Relaxed point defects in TaS2Cl2 (C2/m)

Each is one defect in a periodic cell, named by the atoms that it adds and removes. Nearby atoms may have rearranged, and its site needn't be the most stable one. Unless it was free, the lattice is the bulk crystal's, which may come from another functional.

One interstitial Cl atom (Cl21S20Ta10, charge -1), relaxed in r2SCAN+rVV10:
51
Lattice="-8.5789 0 6.1872 -6.9671 -5.5424 -6.2715 6.9671 -5.5424 6.2715" pbc="T T T"
S -6.763 -5.44 -4.475
Cl -5.015 -7.093 -3.156
S -9.375 -5.553 -2.099
S -3.308 -5.438 -1.817
Cl -4.277 -2.273 -1.281
Cl -4.173 -8.954 -1.092
S -11.103 -5.559 -1.049
S -4.929 -5.486 -0.641
Ta -9.324 -6.98 -0.061
Ta -9.326 -4.147 -0.057
Ta -3.1 -6.933 0.135
Ta -3.084 -4.079 0.183
S -13.725 -5.484 0.53
S -7.548 -5.559 0.932
S -1.258 -5.53 1.005
Cl 1.066 -3.412 1.07
Cl 1.171 -7.813 1.256
Cl -1.884 -8.791 1.411
Cl -8.205 -2.36 1.432
Cl -1.86 -2.199 1.435
Cl -8.205 -8.758 1.468
Cl -5.049 -7.867 1.581
Cl -5.041 -3.185 1.591
S -9.276 -5.56 1.981
S -2.898 -5.553 2.184
S -5.486 -5.578 4.002
S 0.637 -5.523 4.352
Cl -6.649 -8.725 4.571
Cl -6.638 -2.322 4.582
Cl -3.481 -7.902 4.726
Cl -9.823 -7.74 4.73
Cl -3.477 -3.215 4.684
Cl -9.803 -3.25 4.756
Cl -0.379 -8.773 4.87
Cl -0.393 -2.345 4.927
S -7.223 -5.559 5.018
S 5.114 -5.529 5.249
S -1.059 -5.547 5.44
Ta -8.604 -9.62 5.985
Ta -5.461 -4.137 6.017
Ta -8.587 -1.39 6.028
Ta -5.46 -6.969 6.054
Ta 0.743 -6.971 6.376
Ta 0.746 -4.14 6.415
S -3.657 -5.548 6.987
S 2.506 -5.566 7.417
Cl -4.317 -2.345 7.494
Cl -4.34 -8.774 7.561
S -5.352 -5.524 8.078
S 0.767 -5.586 8.429
S -1.83 -5.545 10.254

One interstitial Cl atom (Cl21S20Ta10, charge -3), loosely relaxed in r2SCAN+rVV10:
51
Lattice="-8.5789 0 6.1872 -6.9671 -5.5424 -6.2715 6.9671 -5.5424 6.2715" pbc="T T T"
S -6.779 -5.546 -4.489
S -9.474 -5.538 -2.109
S -3.594 -5.547 -1.639
Cl -4.289 -8.608 -1.316
Cl -4.287 -2.483 -1.317
S -11.09 -5.541 -0.859
S -5.079 -5.546 -0.284
Ta -9.237 -6.96 -0.076
Ta -9.237 -4.126 -0.072
Ta -3.148 -6.958 0.27
S -13.92 -5.548 0.287
Ta -3.148 -4.132 0.27
S -7.494 -5.545 0.968
S -1.259 -5.546 1.042
Cl 1.228 -7.896 1.242
Cl 1.227 -3.198 1.242
Cl -8.093 -8.729 1.38
Cl -8.089 -2.36 1.383
Cl -1.849 -8.744 1.505
Cl -1.848 -2.346 1.497
Cl -4.948 -7.997 1.695
Cl -4.948 -3.096 1.694
S -9.341 -5.546 1.943
Cl -11.873 -5.546 2.023
S -2.836 -5.544 2.304
S -5.611 -5.543 3.983
S 0.836 -5.543 4.299
Cl -6.703 -8.686 4.557
Cl -3.48 -7.895 4.645
Cl -3.479 -3.19 4.644
Cl -6.696 -2.399 4.557
Cl -0.342 -8.789 4.826
Cl -9.894 -7.699 4.759
Cl -9.889 -3.391 4.755
Cl -0.343 -2.298 4.823
S -7.294 -5.543 5.096
S -0.89 -5.544 5.358
S 4.654 -5.542 5.485
Ta -8.815 -9.713 5.938
Ta -8.819 -1.374 5.936
Ta -5.456 -6.962 6.004
Ta -5.455 -4.126 6.003
Ta 0.906 -6.914 6.392
Ta 0.908 -4.177 6.392
S -3.622 -5.545 6.848
S 2.954 -5.546 7.016
Cl -4.127 -8.481 7.51
Cl -4.126 -2.606 7.506
S -5.26 -5.544 8.029
S 0.757 -5.546 8.356
S -1.818 -5.541 10.212

One interstitial Cl atom (Cl21S20Ta10, charge +2, atomic moments summing to 0.7 μB), loosely relaxed in r2SCAN+rVV10:
51
Lattice="-8.5789 0 6.1872 -6.9671 -5.5424 -6.2715 6.9671 -5.5424 6.2715" pbc="T T T"
S -6.723 -5.52 -4.243
S -9.391 -5.515 -2.109
S -3.328 -5.515 -1.938
Cl -4.338 -8.675 -1.295
Cl -4.336 -2.364 -1.292
S -11.098 -5.518 -1.025
S -4.94 -5.518 -0.729
Ta -9.308 -6.923 -0.074
Ta -9.31 -4.109 -0.074
Ta -0.06 -9.645 0.002
Ta -0.058 -1.39 0
Ta -3.087 -6.932 0.097
Ta -3.088 -4.105 0.1
S -13.722 -5.516 0.691
S -7.542 -5.515 0.901
S -1.24 -5.52 0.961
Cl 1.268 -7.833 1.337
Cl 1.266 -3.203 1.333
Cl -1.883 -8.741 1.511
Cl -1.883 -2.294 1.511
Cl -8.153 -8.613 1.56
Cl -5.031 -7.811 1.558
Cl -5.037 -3.225 1.558
Cl -8.16 -2.413 1.554
S -9.259 -5.517 1.973
S -2.877 -5.522 2.139
Cl 2.301 -5.523 3.211
S -5.902 -5.515 3.904
Cl -3.607 -8.074 4.518
S 0.322 -5.514 4.467
Cl -3.602 -2.962 4.518
Cl -6.735 -8.781 4.636
Cl -6.734 -2.254 4.635
Cl -9.796 -7.817 4.781
Cl -9.795 -3.219 4.782
Cl -0.413 -8.697 4.894
Cl -0.411 -2.334 4.897
S -7.257 -5.519 5.398
S 5.054 -5.518 5.466
Ta -5.469 -7.145 5.935
S -3.719 -5.52 5.891
Ta -5.466 -3.891 5.935
S -1.071 -5.511 6.027
Ta 0.755 -7.043 6.433
Ta 0.759 -3.989 6.436
S 2.562 -5.52 7.162
Cl -4.314 -8.705 7.483
Cl -4.312 -2.331 7.482
S -4.838 -5.518 7.753
S 0.999 -5.518 8.451
S -1.928 -5.514 10.423

One interstitial Cl atom (Cl21S20Ta10, charge -4, atomic moments summing to 0.6 μB), loosely relaxed in r2SCAN+rVV10:
51
Lattice="-8.5789 0 6.1872 -6.9671 -5.5424 -6.2715 6.9671 -5.5424 6.2715" pbc="T T T"
S -6.754 -5.545 -4.495
S -9.486 -5.539 -2.11
S -3.579 -5.546 -1.613
Cl -4.289 -8.606 -1.299
Cl -4.289 -2.485 -1.301
S -11.099 -5.541 -0.857
S -5.054 -5.546 -0.246
Ta -9.247 -6.961 -0.08
Ta -9.248 -4.126 -0.076
Ta -3.111 -6.94 0.307
S -13.908 -5.548 0.271
Ta -3.114 -4.15 0.309
S -7.499 -5.544 0.96
S -1.175 -5.545 0.96
Cl 1.247 -7.95 1.25
Cl 1.244 -3.143 1.251
Cl -8.096 -8.729 1.374
Cl -8.093 -2.36 1.376
Cl -1.826 -8.752 1.523
Cl -1.827 -2.337 1.517
Cl -4.945 -8.023 1.699
Cl -4.948 -3.07 1.698
S -9.336 -5.547 1.942
Cl -11.872 -5.548 2.037
S -2.927 -5.543 2.352
S -5.546 -5.544 3.939
S 0.835 -5.542 4.297
Cl -6.731 -8.685 4.535
Cl -6.724 -2.401 4.536
Cl -3.477 -7.926 4.635
Cl -3.478 -3.16 4.635
Cl -9.907 -7.747 4.741
Cl -9.903 -3.343 4.74
Cl -0.342 -8.796 4.824
Cl -0.341 -2.29 4.822
S -7.384 -5.543 5.219
S -0.89 -5.543 5.357
S 4.663 -5.543 5.494
Ta -8.805 -9.706 5.94
Ta -8.809 -1.381 5.939
Ta -5.485 -6.941 5.965
Ta -5.485 -4.147 5.966
Ta 0.911 -6.913 6.392
Ta 0.912 -4.176 6.393
S -3.64 -5.546 6.812
S 2.956 -5.546 7.016
Cl -4.13 -8.48 7.494
Cl -4.128 -2.609 7.49
S -5.272 -5.545 8.007
S 0.748 -5.545 8.357
S -1.83 -5.542 10.215

Ta in place of one S atom (Cl20S19Ta11, charge +1), loosely relaxed in r2SCAN+rVV10:
50
Lattice="-8.5789 0 6.1872 -6.9671 -5.5424 -6.2715 6.9671 -5.5424 6.2715" pbc="T T T"
S -5.732 -5.546 -4.952
S -8.762 -5.542 -2.272
S -3.232 -5.52 -2.06
Cl -4.289 -8.848 -1.406
Cl -4.291 -2.234 -1.404
S -5.316 -5.544 -0.795
S -11.238 -5.524 -0.623
Ta -8.978 -6.868 -0.338
Ta -8.984 -4.215 -0.331
Ta -0.078 -9.655 -0.062
Ta -0.083 -1.432 -0.061
Ta -3.278 -6.958 -0.046
Ta -3.275 -4.123 -0.043
S -7.015 -5.546 0.582
S -1.447 -5.544 0.823
Cl -8.206 -8.673 1.327
Cl 0.925 -7.727 1.345
Cl 0.925 -3.365 1.346
Cl -8.204 -2.416 1.33
Cl -1.934 -8.891 1.401
Cl -1.932 -2.194 1.405
Cl -5.041 -7.934 1.471
Cl -5.041 -3.15 1.475
Ta -11.6 -5.56 1.629
S -9.304 -5.548 1.881
S -3.091 -5.544 1.984
S -5.534 -5.543 4.221
S 0.533 -5.543 4.248
Cl -0.323 -8.576 4.626
Cl -0.319 -2.512 4.62
Cl -9.817 -7.841 4.725
Cl -9.814 -3.241 4.725
Cl -6.674 -8.849 4.831
Cl -6.673 -2.24 4.835
Cl -3.59 -7.947 5.021
Cl -3.597 -3.132 5.033
S -7.32 -5.548 5.16
S 5.098 -5.541 5.313
S -1.129 -5.542 5.392
Ta -5.622 -6.961 6.266
Ta 0.716 -6.946 6.274
Ta -5.627 -4.135 6.267
Ta 0.716 -4.14 6.274
S 2.509 -5.542 7.239
S -3.817 -5.545 7.25
Cl -4.742 -8.705 8.067
Cl -4.747 -2.39 8.083
S -5.547 -5.55 8.297
S 0.811 -5.543 8.332
S -1.82 -5.544 10.377

Ta in place of one S atom (Cl20S19Ta11, charge +3), loosely relaxed in r2SCAN+rVV10:
50
Lattice="-8.5789 0 6.1872 -6.9671 -5.5424 -6.2715 6.9671 -5.5424 6.2715" pbc="T T T"
S -6.23 -5.451 -4.501
S -9.259 -5.591 -2.195
S -3.296 -5.523 -1.934
Cl -4.249 -8.78 -1.368
Cl -4.264 -2.284 -1.375
S -10.935 -5.442 -1.092
S -4.956 -5.527 -0.789
Ta -9.223 -6.944 -0.09
Ta -9.201 -4.094 -0.094
Ta -0.217 -9.612 -0.007
Ta -13.148 -5.817 0.042
Ta -3.165 -6.976 0.081
Ta -3.138 -4.081 0.074
S -7.432 -5.538 0.855
S -1.329 -5.548 0.938
Cl 1.102 -7.779 1.288
Cl -11.623 -7.488 1.298
Cl -11.491 -3.51 1.283
Cl 1.095 -3.321 1.275
Cl -8.272 -8.727 1.423
Cl -8.242 -2.32 1.416
Cl -5.084 -7.879 1.5
Cl -5.063 -3.178 1.493
Cl -1.875 -2.293 1.511
Cl -1.919 -8.766 1.567
S -9.131 -5.52 1.94
S -2.984 -5.524 2.09
S -5.496 -5.558 4.137
S 0.606 -5.525 4.255
Cl -6.646 -2.041 4.7
Cl -0.37 -8.74 4.793
Cl -3.542 -7.86 4.814
Cl -9.762 -7.818 4.775
Cl -9.77 -3.259 4.764
Cl -0.374 -2.322 4.811
Cl -6.648 -9.341 4.933
Cl -3.576 -3.176 4.85
S -7.237 -5.592 5.164
S -1.085 -5.532 5.356
S 4.964 -5.527 5.635
Ta -8.635 -1.465 6.117
Ta -5.45 -6.974 6.19
Ta -5.49 -4.157 6.174
Ta 0.732 -6.952 6.284
Ta 0.723 -4.11 6.288
S -3.689 -5.536 7.133
S 2.498 -5.526 7.277
S -5.394 -5.558 8.222
S 0.767 -5.528 8.311
S -2.195 -5.548 10.399

Ta in place of one S atom (Cl20S19Ta11, charge -1, atomic moments summing to 1.4 μB), loosely relaxed in r2SCAN+rVV10:
50
Lattice="-8.5789 0 6.1872 -6.9671 -5.5424 -6.2715 6.9671 -5.5424 6.2715" pbc="T T T"
S -5.662 -5.548 -5.017
S -8.719 -5.54 -2.295
S -3.146 -5.532 -2.033
Cl -4.287 -8.847 -1.415
Cl -4.285 -2.236 -1.411
S -5.303 -5.546 -0.767
S -11.144 -5.546 -0.615
Ta -8.999 -6.864 -0.342
Ta -8.99 -4.231 -0.347
Ta -0.09 -9.663 -0.067
Ta -3.262 -6.952 -0.053
Ta -0.097 -1.423 -0.066
Ta -3.262 -4.133 -0.049
S -7.033 -5.548 0.593
S -1.443 -5.544 0.854
Cl -8.196 -8.701 1.325
Cl -8.194 -2.391 1.324
Cl -1.957 -8.886 1.4
Cl 0.91 -7.736 1.362
Cl 0.905 -3.354 1.36
Cl -1.96 -2.204 1.4
Cl -5.048 -7.946 1.464
Cl -5.052 -3.142 1.467
Ta -11.814 -5.535 1.661
S -9.37 -5.549 1.803
S -3.111 -5.545 1.987
S -5.565 -5.54 4.234
S 0.55 -5.542 4.24
Cl -0.298 -8.552 4.619
Cl -0.304 -2.534 4.618
Cl -9.811 -7.859 4.727
Cl -9.812 -3.223 4.726
Cl -6.65 -8.841 4.85
Cl -6.653 -2.245 4.849
Cl -3.583 -7.89 5.027
Cl -3.586 -3.197 5.024
S -7.339 -5.543 5.191
S 5.09 -5.54 5.321
S -1.118 -5.543 5.373
Ta -5.621 -6.957 6.29
Ta 0.716 -6.947 6.266
Ta -5.623 -4.127 6.291
Ta 0.717 -4.139 6.266
S 2.52 -5.543 7.224
S -3.833 -5.54 7.292
Cl -4.722 -8.635 8.054
Cl -4.731 -2.443 8.052
S -5.571 -5.543 8.32
S 0.829 -5.544 8.326
S -1.823 -5.544 10.374

Ta in place of one S atom (Cl20S19Ta11, charge -3), loosely relaxed in r2SCAN+rVV10:
50
Lattice="-8.5789 0 6.1872 -6.9671 -5.5424 -6.2715 6.9671 -5.5424 6.2715" pbc="T T T"
S -6.329 -5.568 -4.409
S -8.556 -5.469 -2.289
S -3.318 -5.54 -1.924
Cl -4.194 -8.775 -1.326
Cl -4.224 -2.344 -1.322
S -11.086 -5.571 -1.033
S -4.988 -5.559 -0.805
Ta -9.046 -6.842 -0.495
Ta -9.196 -4.174 -0.35
Ta -0.03 -9.652 0.034
Ta -0.052 -1.48 0.021
Ta -3.149 -6.974 0.098
Ta -13.234 -5.608 0.123
Ta -3.16 -4.128 0.103
S -7.432 -5.496 0.828
S -1.351 -5.553 1.022
Cl -8.246 -8.587 1.267
Cl 1.081 -7.767 1.328
Cl 0.97 -3.395 1.306
Cl -11.6 -3.431 1.39
Cl -8.289 -2.465 1.372
Cl -5.107 -7.878 1.469
Cl -11.906 -7.522 1.499
Cl -5.114 -3.207 1.49
Cl -1.956 -8.746 1.555
Cl -1.997 -2.336 1.551
S -9.285 -5.622 1.668
S -3.026 -5.558 2.135
S -5.396 -5.494 4.242
S 0.813 -5.567 4.285
Cl -0.278 -2.548 4.555
Cl -0.341 -8.545 4.696
Cl -6.624 -9.161 4.837
Cl -3.618 -7.95 4.75
Cl -9.738 -7.759 4.818
Cl -9.767 -3.342 4.805
Cl -6.638 -2.018 4.819
Cl -3.581 -3.111 4.852
S -7.152 -5.547 5.236
S -1.46 -5.538 5.537
S 5.039 -5.549 5.694
Ta 0.613 -4.182 6.217
Ta -5.361 -6.888 6.31
Ta 0.6 -6.899 6.254
Ta -5.407 -4.149 6.331
S -3.289 -5.519 6.945
S 2.384 -5.536 7.328
S -5.463 -5.533 8.274
S 0.614 -5.521 8.313
S -2.149 -5.555 10.42

Ta in place of one S atom (Cl20S19Ta11, charge +2, atomic moments summing to 0.7 μB), loosely relaxed in r2SCAN+rVV10:
50
Lattice="-8.5789 0 6.1872 -6.9671 -5.5424 -6.2715 6.9671 -5.5424 6.2715" pbc="T T T"
S -6.299 -5.526 -4.465
S -9.277 -5.577 -2.181
S -3.322 -5.538 -1.948
Cl -4.273 -8.775 -1.367
Cl -4.271 -2.287 -1.374
S -10.965 -5.433 -1.072
S -4.975 -5.533 -0.798
Ta -9.244 -6.922 -0.083
Ta -9.206 -4.098 -0.089
Ta -0.13 -9.627 0.005
Ta -13.235 -5.762 0.01
Ta -3.154 -6.95 0.091
Ta -3.141 -4.116 0.079
S -7.439 -5.537 0.862
S -1.321 -5.543 0.962
Cl 1.137 -7.791 1.297
Cl -11.647 -7.483 1.26
Cl -11.469 -3.467 1.273
Cl 1.093 -3.35 1.275
Cl -8.272 -8.728 1.423
Cl -8.229 -2.313 1.419
Cl -5.081 -7.873 1.504
Cl -5.063 -3.187 1.495
Cl -1.881 -2.307 1.521
Cl -1.906 -8.769 1.555
S -9.137 -5.515 1.955
S -2.974 -5.529 2.115
S -5.496 -5.555 4.121
S 0.605 -5.52 4.259
Cl -6.647 -2.081 4.705
Cl -0.371 -8.738 4.799
Cl -9.777 -7.828 4.794
Cl -3.522 -7.849 4.809
Cl -9.784 -3.284 4.759
Cl -3.574 -3.171 4.848
Cl -0.398 -2.328 4.817
Cl -6.627 -9.258 4.854
S -7.236 -5.597 5.149
S -1.079 -5.531 5.367
S 5.01 -5.536 5.643
Ta -8.645 -1.489 6.121
Ta -5.439 -6.962 6.178
Ta -5.496 -4.157 6.162
Ta 0.741 -6.947 6.288
Ta 0.729 -4.11 6.295
S -3.68 -5.523 7.126
S 2.515 -5.526 7.27
S -5.383 -5.552 8.214
S 0.793 -5.533 8.321
S -2.159 -5.547 10.392

Ta in place of one S atom (Cl20S19Ta11, charge -2, atomic moments summing to 0.7 μB), loosely relaxed in r2SCAN+rVV10:
50
Lattice="-8.5789 0 6.1872 -6.9671 -5.5424 -6.2715 6.9671 -5.5424 6.2715" pbc="T T T"
S -8.725 -5.542 -2.301
S -3.119 -5.531 -2.03
Cl -4.297 -8.838 -1.42
Cl -4.292 -2.241 -1.415
S -5.292 -5.546 -0.751
S -11.131 -5.545 -0.604
Ta -9.005 -6.856 -0.329
Ta -8.986 -4.247 -0.342
Ta -0.099 -9.69 -0.076
Ta -3.253 -6.947 -0.058
Ta -3.253 -4.137 -0.054
Ta -0.105 -1.396 -0.076
S -7.032 -5.551 0.601
S -1.435 -5.544 0.864
S -14.175 -5.552 1.137
Cl -8.195 -8.707 1.33
Cl -8.196 -2.384 1.324
Cl -1.971 -8.868 1.39
Cl 0.912 -7.743 1.364
Cl 0.906 -3.347 1.362
Cl -1.977 -2.221 1.389
Cl -5.049 -7.953 1.471
Cl -5.057 -3.135 1.473
Ta -11.862 -5.53 1.688
S -9.375 -5.552 1.809
S -3.113 -5.544 1.986
S -5.58 -5.54 4.233
S 0.554 -5.541 4.244
Cl -0.295 -8.547 4.62
Cl -0.309 -2.537 4.625
Cl -9.818 -7.87 4.725
Cl -9.819 -3.211 4.725
Cl -6.637 -8.833 4.847
Cl -6.64 -2.254 4.843
Cl -3.579 -7.879 5.028
Cl -3.584 -3.21 5.018
S -7.351 -5.544 5.196
S 5.073 -5.54 5.335
S -1.115 -5.543 5.377
Ta -5.628 -6.96 6.289
Ta 0.72 -6.948 6.27
Ta -5.632 -4.123 6.288
Ta 0.72 -4.138 6.27
S 2.531 -5.543 7.213
S -3.841 -5.539 7.29
Cl -4.722 -2.449 8.044
Cl -4.714 -8.626 8.052
S -5.578 -5.541 8.317
S 0.832 -5.545 8.329
S -1.822 -5.545 10.354

Ta in place of one Cl atom (Cl19S20Ta11, charge +2), loosely relaxed in r2SCAN+rVV10:
50
Lattice="-8.5789 0 6.1872 -6.9671 -5.5424 -6.2715 6.9671 -5.5424 6.2715" pbc="T T T"
S -6.598 -5.449 -4.228
S -9.463 -5.659 -2.078
S -3.243 -5.504 -2.013
Cl -4.285 -8.743 -1.519
Cl -4.282 -2.362 -1.516
Cl -7.334 -3.384 -1.439
S -11.139 -5.65 -0.953
S -4.896 -5.538 -0.857
Ta -9.326 -4.218 -0.06
Ta -9.323 -7.073 -0.043
Ta -3.076 -6.908 0.018
Ta -3.111 -4.058 0.009
Ta 0.026 -1.351 0.039
S -13.6 -5.518 0.702
S -7.526 -5.636 0.903
S -1.264 -5.432 0.975
Cl -8.185 -2.344 1.339
Cl -4.902 -7.983 1.386
Cl -5.053 -3.218 1.399
Cl 1.164 -3.133 1.442
Ta 0.772 -6.777 1.489
Cl -1.916 -2.251 1.473
Cl -1.307 -8.374 1.718
S -9.232 -5.63 1.991
S -2.991 -5.527 2.097
S 0.529 -5.72 3.992
S -5.328 -5.56 4.156
Cl -6.609 -8.83 4.57
Cl -3.44 -8.052 4.666
Cl -6.703 -2.353 4.736
Cl -9.767 -7.812 4.791
Cl -3.574 -3.293 4.812
Cl -9.773 -3.154 4.801
Cl -0.426 -2.36 4.756
S -1.098 -5.625 5.241
S -7.506 -5.691 5.641
S 5.181 -5.376 5.623
Ta -5.48 -7.141 5.938
Ta 0.767 -4.18 6.112
Ta -8.407 -9.513 6.19
Ta 0.733 -7.036 6.161
Ta -5.58 -4.139 6.155
S 2.576 -5.607 7.002
S -3.87 -5.701 7.092
Cl -4.371 -8.821 7.536
Cl -1.159 -3.365 7.578
Cl -4.302 -2.469 7.644
S 0.919 -5.571 8.148
S -5.67 -5.689 8.28
S -1.86 -5.464 10.488

Ta in place of one Cl atom (Cl19S20Ta11, charge -2), loosely relaxed in r2SCAN+rVV10:
50
Lattice="-8.5789 0 6.1872 -6.9671 -5.5424 -6.2715 6.9671 -5.5424 6.2715" pbc="T T T"
S -6.642 -5.479 -4.132
S -9.527 -5.612 -2.097
S -3.26 -5.525 -1.914
Cl -4.33 -8.741 -1.462
Cl -7.376 -3.378 -1.455
Cl -4.292 -2.412 -1.431
S -11.184 -5.609 -0.952
S -4.927 -5.544 -0.771
Ta -9.354 -7.024 -0.063
Ta -9.354 -4.209 -0.054
Ta -3.109 -6.915 0.135
Ta -3.124 -4.095 0.117
Ta 0.069 -1.355 0.112
S -7.52 -5.616 0.85
S -13.606 -5.498 0.853
S -1.291 -5.503 0.978
Cl -8.105 -8.753 1.352
Cl -4.954 -8.028 1.431
Cl -5.092 -3.162 1.43
Cl -8.173 -2.451 1.407
Cl 1.212 -3.123 1.498
Cl -1.926 -2.267 1.539
Ta 0.751 -6.724 1.554
Cl -1.456 -8.423 1.74
S -9.177 -5.626 1.999
S -3.13 -5.512 2.238
S -5.345 -5.541 3.933
S 0.63 -5.744 4.062
Cl -3.448 -8.087 4.62
Cl -3.543 -3.141 4.698
Cl -0.462 -2.339 4.725
Cl -6.628 -8.766 4.751
Cl -6.714 -2.346 4.79
Cl -9.815 -7.846 4.856
Cl -9.788 -3.165 4.877
S -1.474 -5.607 5.431
S -7.392 -5.684 5.658
S 5.184 -5.415 5.668
Ta -5.266 -6.94 5.994
Ta -5.343 -4.312 6.104
Ta 0.618 -4.22 6.07
Ta 0.589 -7.005 6.15
Ta -8.429 -9.526 6.314
S -3.289 -5.616 6.855
S 2.438 -5.601 7.016
Cl -4.29 -8.816 7.582
Cl -4.246 -2.438 7.638
S 0.764 -5.557 8.145
S -5.65 -5.816 8.199
S -1.838 -5.459 10.566

Ta in place of one Cl atom (Cl19S20Ta11, charge -4, atomic moments summing to 1.4 μB), loosely relaxed in r2SCAN+rVV10:
50
Lattice="-8.5789 0 6.1872 -6.9671 -5.5424 -6.2715 6.9671 -5.5424 6.2715" pbc="T T T"
S -6.8 -5.483 -4.134
S -9.319 -5.608 -2.149
S -3.235 -5.521 -1.994
Cl -4.283 -8.767 -1.474
Cl -4.27 -2.376 -1.467
S -4.904 -5.544 -0.862
S -11.536 -5.596 -0.806
Ta -9.465 -6.971 -0.174
Ta -9.466 -4.256 -0.165
Ta -3.098 -4.082 0.045
Ta -3.07 -6.92 0.052
S -13.241 -5.527 0.67
S -7.606 -5.61 0.762
S -1.26 -5.498 0.952
Cl -8.109 -8.729 1.302
Cl -4.937 -7.972 1.378
Cl -5.105 -3.209 1.363
Cl -8.172 -2.462 1.353
Cl 1.241 -3.125 1.533
Cl -1.976 -2.328 1.493
Cl -1.447 -8.402 1.672
Ta 0.754 -6.803 1.656
S -9.262 -5.626 1.922
S -3.04 -5.509 2.12
S -5.299 -5.553 4.016
S 0.643 -5.71 4.066
Cl -3.508 -8.109 4.553
Cl -3.595 -3.117 4.632
Cl -6.644 -8.695 4.653
Cl -0.441 -2.428 4.677
Cl -0.394 -8.83 4.766
Cl -9.783 -7.858 4.825
Cl -9.774 -3.161 4.85
Cl -6.723 -2.477 4.756
S -1.508 -5.608 5.417
S -7.434 -5.715 5.731
S 5.31 -5.43 5.662
Ta -5.322 -7.005 6.005
Ta 0.571 -6.995 6.136
Ta -5.392 -4.298 6.108
Ta 0.589 -4.22 6.066
Ta -8.281 -9.589 6.334
Ta -8.363 -1.304 6.354
S -3.294 -5.628 6.796
S 2.429 -5.594 7.017
Cl -4.266 -8.725 7.596
Cl -4.237 -2.536 7.634
S -5.615 -5.782 8.158
S 0.759 -5.557 8.152
S -1.707 -5.478 10.561

Ta in place of one Cl atom (Cl19S20Ta11, charge +1, atomic moments summing to 0.6 μB), loosely relaxed in r2SCAN+rVV10:
50
Lattice="-8.5789 0 6.1872 -6.9671 -5.5424 -6.2715 6.9671 -5.5424 6.2715" pbc="T T T"
S -6.698 -5.57 -4.172
S -9.507 -5.641 -2.094
S -3.255 -5.509 -2.035
Cl -4.308 -8.754 -1.516
Cl -4.309 -2.357 -1.512
Cl -7.329 -3.389 -1.446
S -11.161 -5.619 -0.944
S -4.927 -5.545 -0.903
Ta -9.343 -7.048 -0.054
Ta -9.323 -4.213 -0.071
Ta -3.119 -6.908 0.002
Ta -3.162 -4.051 -0.009
Ta 0.032 -1.425 0.06
S -13.627 -5.591 0.841
S -7.515 -5.63 0.859
S -1.339 -5.413 0.922
Cl -8.085 -8.824 1.338
Cl -8.172 -2.365 1.349
Cl -4.903 -7.984 1.376
Cl -5.089 -3.207 1.371
Ta 0.719 -6.615 1.496
Cl 1.176 -3.178 1.497
Cl -1.956 -2.284 1.472
Cl -1.222 -8.357 1.764
S -9.185 -5.622 1.988
S -3.058 -5.518 2.082
S 0.532 -5.685 4.019
S -5.374 -5.551 4.05
Cl -3.406 -8.051 4.59
Cl -3.601 -3.206 4.745
Cl -0.447 -2.348 4.735
Cl -6.592 -8.823 4.835
Cl -9.794 -7.874 4.838
Cl -9.798 -3.173 4.786
Cl -6.714 -2.374 4.789
S -1.212 -5.602 5.236
S -7.437 -5.673 5.619
S 5.164 -5.463 5.606
Ta -5.165 -6.937 5.971
Ta 0.664 -7.019 6.146
Ta 0.698 -4.169 6.101
Ta -8.435 -9.672 6.248
Ta -5.45 -4.241 6.205
S -3.432 -5.564 6.812
S 2.509 -5.597 6.998
Cl -4.31 -8.794 7.545
Cl -4.267 -2.443 7.669
S 0.852 -5.563 8.142
S -5.747 -5.85 8.263
S -1.851 -5.5 10.503

Ta in place of one Cl atom (Cl19S20Ta11, charge -1, atomic moments summing to 0.7 μB), loosely relaxed in r2SCAN+rVV10:
50
Lattice="-8.5789 0 6.1872 -6.9671 -5.5424 -6.2715 6.9671 -5.5424 6.2715" pbc="T T T"
S -6.643 -5.487 -4.137
S -9.525 -5.624 -2.086
S -3.267 -5.511 -1.969
Cl -4.332 -8.744 -1.471
Cl -4.307 -2.383 -1.451
Cl -7.368 -3.376 -1.447
S -11.178 -5.613 -0.934
S -4.93 -5.538 -0.826
Ta -9.353 -7.035 -0.048
Ta -9.342 -4.212 -0.049
Ta -3.111 -6.911 0.074
Ta -3.142 -4.066 0.058
Ta 0.064 -1.361 0.105
S -13.606 -5.513 0.846
S -7.516 -5.623 0.857
S -1.313 -5.454 0.982
Cl -8.096 -8.764 1.374
Cl -4.934 -7.992 1.413
Cl -5.085 -3.186 1.41
Cl -8.166 -2.44 1.415
Cl 1.214 -3.138 1.507
Cl -1.938 -2.264 1.514
Ta 0.734 -6.73 1.577
Cl -1.414 -8.398 1.736
S -9.172 -5.625 2.006
S -3.059 -5.512 2.157
S -5.313 -5.547 4.034
S 0.581 -5.723 4.07
Cl -3.438 -8.087 4.618
Cl -3.57 -3.153 4.73
Cl -0.469 -2.346 4.734
Cl -6.614 -8.766 4.756
Cl -9.812 -7.835 4.839
Cl -9.797 -3.165 4.847
Cl -6.72 -2.369 4.799
S -1.465 -5.604 5.426
S -7.438 -5.699 5.706
S 5.19 -5.41 5.663
Ta -5.24 -6.971 5.995
Ta 0.615 -4.204 6.095
Ta 0.584 -7.001 6.165
Ta -5.387 -4.296 6.16
Ta -8.422 -9.538 6.305
S -3.309 -5.613 6.857
S 2.44 -5.596 7.015
Cl -4.283 -8.817 7.582
Cl -4.248 -2.447 7.664
S -5.662 -5.871 8.212
S 0.78 -5.554 8.162
S -1.832 -5.457 10.559
